Relaxed structures: AlP/In0.5Al0.1875Ga0.3125P on GaAs(001)

Each layer is strained to the substrate's lattice, and an alloy is one quasirandom cell.

A superlattice of the two layers (Al28Ga6In14P48), relaxed in r2SCAN:
96
Lattice="7.9917 0 0 0 7.9917 0 0 0 32.8018" pbc="T T T"
Al 4.011 4.01 0.708
Al 7.977 4.009 0.693
Al 4.011 7.973 0.697
Al 7.977 7.972 0.662
P 1.994 4.012 1.987
P 5.998 3.997 2.021
P 1.99 7.971 1.972
P 6.003 7.986 2.006
Al 1.995 1.993 3.276
Al 5.997 1.993 3.31
Al 1.995 5.994 3.307
Al 5.998 5.994 3.317
P 0.009 1.995 4.604
P 3.988 1.994 4.599
P 0.003 5.993 4.618
P 3.994 5.993 4.613
Al 0.003 0.001 5.914
Al 3.993 0.001 5.913
Al 0.003 3.991 5.915
Al 3.993 3.991 5.914
P 5.995 0 7.216
P 1.996 3.994 7.224
P 5.996 3.993 7.22
P 1.998 7.991 7.219
Al 1.995 1.993 8.525
Al 5.997 1.993 8.525
Al 1.996 5.995 8.526
Al 5.997 5.995 8.526
P 0.001 1.988 9.836
P 3.995 1.994 9.821
P 0.002 6.001 9.841
P 3.995 5.995 9.826
Al 3.994 0.002 11.132
Al 0.003 3.992 11.13
Al 3.993 3.992 11.121
Al 0.003 0.002 11.167
P 2.001 3.987 12.432
P 5.991 3.992 12.417
P 2.019 0.007 12.469
P 5.974 0.003 12.455
Al 5.978 2.014 13.745
Al 2.014 5.977 13.744
Al 5.978 5.976 13.734
Al 2.016 2.014 13.776
P 7.976 1.997 15.012
P 7.987 5.994 14.978
P 4.015 2.087 15.092
P 4 5.906 15.058
Ga 4.011 4.014 16.485
In 7.969 4.011 16.527
In 4.015 7.977 16.524
In 7.966 7.976 16.529
P 2.114 3.999 17.872
P 1.996 0.006 18.005
P 5.87 4.09 17.955
P 5.989 7.898 18.09
In 5.955 2.039 19.448
Al 5.955 5.954 19.42
In 2.043 2.045 19.458
In 2.038 5.956 19.455
P 7.876 5.879 20.793
P 0 2.108 20.919
P 4.115 5.992 20.912
P 4.003 1.997 21.035
Ga 4.028 4.028 22.266
Ga 7.953 4.031 22.255
Ga 4.035 7.959 22.277
In 7.955 7.955 22.261
P 1.996 4.109 23.512
P 5.99 4.007 23.622
P 2.107 7.886 23.622
P 5.885 0.006 23.735
In 2.033 2.039 24.974
Ga 5.954 2.045 24.982
Al 2.036 5.959 24.967
Al 5.962 5.967 24.978
P 0.003 5.992 26.194
P 7.88 2.001 26.316
P 4.001 5.876 26.324
P 4.106 2.113 26.442
Ga 4.039 4.034 27.814
In 7.956 4.036 27.787
In 4.035 7.955 27.783
In 7.946 7.952 27.779
P 2.094 4 29.148
P 1.993 0.001 29.232
P 5.904 4.117 29.281
P 5.992 7.873 29.367
In 2.017 2.023 30.709
In 5.978 2.02 30.71
In 2.016 5.973 30.715
Al 5.976 5.975 30.751
P 7.902 5.972 32.145
P 0.001 2.012 32.225
P 4.087 5.987 32.183
P 3.997 2 32.263
